Relaxed structures: Ibam Ba2ZnAs2(010) on F-43m ZnSe(110)

3 cells of Ba2ZnAs2(010) on 6 of ZnSe(110), with [100] along [1-1-2]; the film is strained by +0.5% and −0.4% in the plane and +0.1% along its normal. The learned potential PET-MAD placed the film on the substrate, for up to three pairs of terminations. DFT then relaxed up to 6 Å on each side of the interface, with the rest of the substrate held and the rest of the film rigid, and the same atoms of each slab alone.

The interface (48 As, 48 Ba, 60 Se and 84 Zn atoms), relaxed in r2SCAN+rVV10:
240
Lattice="3.9914 5.6447 0 -15.9657 11.2894 0 0 0 57.6" pbc="T T F"
Se -3.995 4.356 6.502
Se -0.003 4.356 6.502
Se -11.977 10.001 6.502
Se -7.986 10.001 6.502
Se -3.995 10.001 6.502
Se -11.977 15.646 6.502
Zn -2 3.236 7.135
Zn 1.991 3.236 7.135
Zn -9.983 8.88 7.135
Zn -5.992 8.88 7.135
Zn -2 8.88 7.135
Zn -9.983 14.525 7.135
Zn -3.991 5.633 8.571
Zn 0.001 5.633 8.571
Zn -11.973 11.277 8.571
Zn -7.982 11.277 8.571
Zn -3.991 11.277 8.571
Zn -11.973 16.922 8.571
Se -5.988 7.052 8.672
Se -1.996 7.052 8.672
Se 1.995 7.052 8.672
Se -13.971 12.697 8.672
Se -9.979 12.697 8.672
Se -5.988 12.697 8.672
Se -3.991 4.252 10.627
Se 0 4.252 10.627
Se -11.974 9.897 10.627
Se -7.982 9.897 10.627
Se -3.991 9.897 10.627
Se -11.974 15.541 10.627
Zn -1.994 2.833 10.671
Zn 1.997 2.833 10.671
Zn -9.977 8.478 10.671
Zn -5.986 8.478 10.671
Zn -1.994 8.478 10.671
Zn -9.977 14.122 10.671
Zn 0 0 12.64
Se -1.996 1.411 12.64
Zn -7.983 5.645 12.64
Zn -3.991 5.645 12.64
Zn 0 5.645 12.64
Se -9.979 7.056 12.64
Se -5.987 7.056 12.64
Se -1.996 7.056 12.64
Zn -11.974 11.289 12.64
Zn -7.983 11.289 12.64
Se -13.97 12.701 12.64
Se -9.979 12.701 12.64
Zn -1.996 2.822 14.636
Zn 1.996 2.822 14.636
Se -3.991 4.234 14.636
Se 0 4.233 14.636
Zn -9.979 8.467 14.636
Zn -5.987 8.467 14.636
Zn -1.996 8.467 14.636
Se -11.974 9.878 14.636
Se -7.983 9.878 14.636
Se -3.991 9.878 14.636
Zn -9.979 14.112 14.636
Se -11.974 15.523 14.636
Zn 0 0 16.632
Se -1.996 1.411 16.632
Zn -7.983 5.645 16.632
Zn -3.991 5.645 16.632
Zn 0 5.645 16.632
Se -9.979 7.056 16.632
Se -5.987 7.056 16.632
Se -1.996 7.056 16.632
Zn -11.974 11.289 16.632
Zn -7.983 11.289 16.632
Se -13.97 12.701 16.632
Se -9.979 12.701 16.632
Zn -1.996 2.822 18.628
Zn 1.996 2.822 18.628
Se -3.991 4.234 18.628
Se 0 4.233 18.628
Zn -9.979 8.467 18.628
Zn -5.987 8.467 18.628
Zn -1.996 8.467 18.628
Se -11.974 9.878 18.628
Se -7.983 9.878 18.628
Se -3.991 9.878 18.628
Zn -9.979 14.112 18.628
Se -11.974 15.523 18.628
Zn -0.011 0.019 20.549
Zn -0.047 5.719 20.511
Zn -3.991 5.659 20.649
Se -6.005 7.074 20.598
Se -2.001 7.12 20.63
Se 1.986 7.058 20.616
Se -13.944 12.639 20.57
Se -9.965 12.632 20.587
Se -6.008 12.701 20.64
Zn -11.948 11.191 20.73
Zn -7.963 11.216 20.724
Zn -3.998 11.256 20.699
Se -0.06 4.145 22.412
Zn -1.944 8.772 22.446
Se -11.944 15.389 22.439
Zn 1.978 2.803 22.5
Zn -2.197 2.922 22.547
Zn -5.864 8.586 22.502
Zn -9.871 14.023 22.554
Se -3.949 4.479 22.738
Zn -9.987 8.425 22.664
Se -11.989 9.887 22.845
Se -8.001 9.862 22.841
Se -3.962 10.016 22.769
Zn -0.025 0.351 23.775
Zn 0.003 6 23.782
Se -5.787 7.045 24.451
Se 1.987 7.047 24.547
Se -1.593 7.539 24.625
Se -6.015 12.491 24.568
Se -10.16 12.728 24.559
Se -14.129 12.868 24.557
Zn -8.32 11.249 24.985
Zn -12.238 11.366 24.983
Zn -7.853 7.115 25.586
Zn -3.722 7.248 25.576
Ba -5.275 4.603 27.017
Ba -5.72 9.838 26.981
Ba -0.053 1.339 27.2
Ba -10.818 8.435 27.195
Ba -11.134 14.076 27.194
Ba -0.269 6.244 27.338
As -12.871 11.019 27.47
As -8.622 11.127 27.531
As -2.307 3.528 27.837
As 1.939 3.983 27.88
As -7.761 6.909 27.93
As -3.416 7.635 27.893
Zn -10.809 11.185 28.918
Zn -8.182 9.171 29.111
Zn -2.895 5.466 29.25
Zn -5.56 7.291 29.186
Zn -13.472 13.178 29.162
Zn -0.187 3.719 29.316
As -10.335 9.089 30.495
As -11.26 13.227 30.451
As 0.423 1.57 30.605
As -5.044 5.259 30.604
As -6.097 9.402 30.557
As -0.748 5.783 30.683
Ba -13.303 10.417 30.918
Ba -8.287 11.868 30.925
Ba -2.775 2.829 31.031
Ba 2.433 4.5 31.042
Ba -3.004 8.189 31.044
Ba -8.121 6.544 31.059
Ba 0.365 1.58 33.981
Ba -4.957 5.343 33.981
Ba -0.734 5.661 33.98
Ba -10.279 9.106 33.981
Ba -6.056 9.424 33.98
Ba -11.378 13.187 33.98
As -2.718 2.879 34.4
As 2.348 4.363 34.403
As -8.04 6.642 34.4
As -2.974 8.126 34.403
As -13.362 10.405 34.4
As -8.296 11.889 34.403
Zn 1.812 6.444 35.847
Zn -3.51 10.208 35.847
Zn -8.832 13.971 35.847
Zn -0.847 8.323 35.852
Zn -6.168 12.086 35.852
Zn -11.49 15.849 35.852
As -0.055 0.996 37.298
As -5.377 4.76 37.298
As -0.313 6.243 37.298
As -10.699 8.523 37.298
As -5.634 10.006 37.298
As -10.956 13.77 37.298
Ba -2.295 3.461 37.719
Ba 1.928 3.78 37.718
Ba -7.616 7.224 37.719
Ba -3.394 7.543 37.718
Ba -12.938 10.988 37.719
Ba -8.716 11.306 37.718
Ba -0.069 0.957 40.705
Ba -5.391 4.72 40.705
Ba -0.3 6.284 40.706
Ba -10.713 8.483 40.705
Ba -5.622 10.047 40.706
Ba -10.944 13.81 40.706
As -2.308 3.422 41.127
As 1.939 3.82 41.124
As -7.63 7.185 41.127
As -3.383 7.583 41.124
As -12.952 10.949 41.127
As -8.705 11.346 41.124
Zn -0.181 3.619 42.577
Zn -2.845 5.504 42.571
Zn -5.503 7.382 42.577
Zn -8.167 9.267 42.571
Zn -10.825 11.145 42.577
Zn -13.489 13.03 42.571
As 0.353 1.539 44.023
As -4.969 5.303 44.023
As -0.72 5.7 44.022
As -10.291 9.066 44.023
As -6.042 9.463 44.022
As -11.364 13.227 44.022
Ba -2.729 2.839 44.442
Ba 2.362 4.402 44.443
Ba -8.051 6.602 44.442
Ba -2.96 8.165 44.443
Ba -13.373 10.366 44.442
Ba -8.282 11.928 44.443
Ba 0.375 1.598 47.39
Ba -4.947 5.361 47.39
Ba -0.754 5.658 47.39
Ba -10.268 9.124 47.39
Ba -6.076 9.421 47.39
Ba -11.398 13.184 47.39
As -2.702 2.888 47.839
As 2.328 4.364 47.842
As -8.024 6.652 47.839
As -2.994 8.127 47.842
As -13.346 10.415 47.839
As -8.316 11.89 47.842
Zn 1.809 6.45 49.224
Zn -0.85 8.332 49.223
Zn -3.513 10.213 49.224
Zn -6.172 12.095 49.223
Zn -8.835 13.976 49.224
Zn -11.494 15.858 49.223
As -0.048 1 50.681
As -5.37 4.763 50.681
As -0.326 6.254 50.679
As -10.692 8.526 50.681
As -5.648 10.017 50.679
As -10.97 13.78 50.679
Ba -2.367 3.364 51.132
Ba 1.995 3.89 51.131
Ba -7.689 7.127 51.132
Ba -3.327 7.653 51.131
Ba -13.011 10.89 51.132
Ba -8.649 11.416 51.131

The strained slab of Ibam Ba2ZnAs2(010) alone (48 As, 48 Ba and 24 Zn atoms), relaxed in r2SCAN+rVV10:
120
Lattice="3.9914 5.6447 0 -15.9657 11.2894 0 0 0 38.4" pbc="T T F"
Ba -0.006 1.043 7.308
Ba -5.328 4.806 7.308
Ba -0.348 6.204 7.308
Ba -10.65 8.57 7.308
Ba -5.67 9.967 7.308
Ba -10.992 13.73 7.308
As -2.325 3.408 7.715
As 1.972 3.84 7.716
As -7.647 7.171 7.715
As -3.35 7.603 7.716
As -12.969 10.934 7.715
As -8.671 11.367 7.716
Zn -0.176 3.624 9.159
Zn -2.837 5.505 9.159
Zn -5.498 7.387 9.159
Zn -8.159 9.268 9.159
Zn -10.82 11.151 9.159
Zn -13.481 13.032 9.159
As 0.348 1.544 10.575
As -4.974 5.307 10.575
As -0.701 5.704 10.575
As -10.296 9.07 10.575
As -6.023 9.467 10.575
As -11.345 13.23 10.575
Ba -2.733 2.83 10.979
Ba 2.381 4.415 10.981
Ba -8.055 6.593 10.979
Ba -2.941 8.179 10.981
Ba -13.377 10.356 10.979
Ba -8.263 11.942 10.981
Ba 0.374 1.578 13.969
Ba -4.948 5.341 13.969
Ba -0.726 5.659 13.969
Ba -10.27 9.104 13.969
Ba -6.047 9.422 13.969
Ba -11.369 13.185 13.969
As -2.709 2.877 14.388
As 2.357 4.361 14.391
As -8.031 6.64 14.388
As -2.965 8.124 14.391
As -13.353 10.403 14.388
As -8.287 11.887 14.391
Zn 1.82 6.442 15.835
Zn -0.838 8.321 15.841
Zn -3.502 10.205 15.835
Zn -6.16 12.084 15.841
Zn -8.823 13.968 15.835
Zn -11.482 15.847 15.841
As -0.046 0.994 17.286
As -5.368 4.757 17.286
As -0.304 6.241 17.287
As -10.69 8.52 17.286
As -5.626 10.004 17.287
As -10.948 13.767 17.287
Ba -2.286 3.459 17.707
Ba 1.937 3.778 17.706
Ba -7.608 7.222 17.707
Ba -3.385 7.541 17.706
Ba -12.93 10.985 17.707
Ba -8.707 11.304 17.706
Ba -0.06 0.955 20.693
Ba -5.382 4.718 20.693
Ba -0.292 6.282 20.694
Ba -10.704 8.481 20.693
Ba -5.613 10.045 20.694
Ba -10.935 13.808 20.694
As -2.3 3.42 21.115
As 1.948 3.817 21.112
As -7.621 7.183 21.115
As -3.374 7.581 21.112
As -12.943 10.946 21.115
As -8.696 11.344 21.112
Zn -0.173 3.617 22.565
Zn -2.836 5.501 22.559
Zn -5.494 7.38 22.565
Zn -8.158 9.264 22.559
Zn -10.816 11.143 22.565
Zn -13.48 13.028 22.559
As 0.361 1.537 24.011
As -4.96 5.3 24.011
As -0.712 5.698 24.01
As -10.282 9.063 24.011
As -6.033 9.461 24.01
As -11.355 13.224 24.01
Ba -2.72 2.837 24.43
Ba 2.371 4.4 24.431
Ba -8.042 6.6 24.43
Ba -2.951 8.163 24.431
Ba -13.364 10.363 24.43
Ba -8.273 11.926 24.431
Ba 0.384 1.595 27.378
Ba -4.938 5.359 27.378
Ba -0.745 5.655 27.378
Ba -10.26 9.122 27.378
Ba -6.067 9.419 27.378
Ba -11.389 13.182 27.378
As -2.694 2.886 27.827
As 2.337 4.361 27.829
As -8.015 6.649 27.827
As -2.985 8.124 27.829
As -13.337 10.412 27.827
As -8.307 11.888 27.829
Zn 1.818 6.448 29.212
Zn -0.841 8.33 29.211
Zn -3.504 10.211 29.212
Zn -6.163 12.093 29.211
Zn -8.826 13.974 29.212
Zn -11.485 15.856 29.211
As -0.039 0.997 30.669
As -5.361 4.761 30.669
As -0.318 6.252 30.667
As -10.683 8.524 30.669
As -5.639 10.015 30.667
As -10.961 13.778 30.667
Ba -2.359 3.362 31.12
Ba 2.004 3.888 31.119
Ba -7.68 7.125 31.12
Ba -3.318 7.651 31.119
Ba -13.002 10.888 31.12
Ba -8.64 11.414 31.119
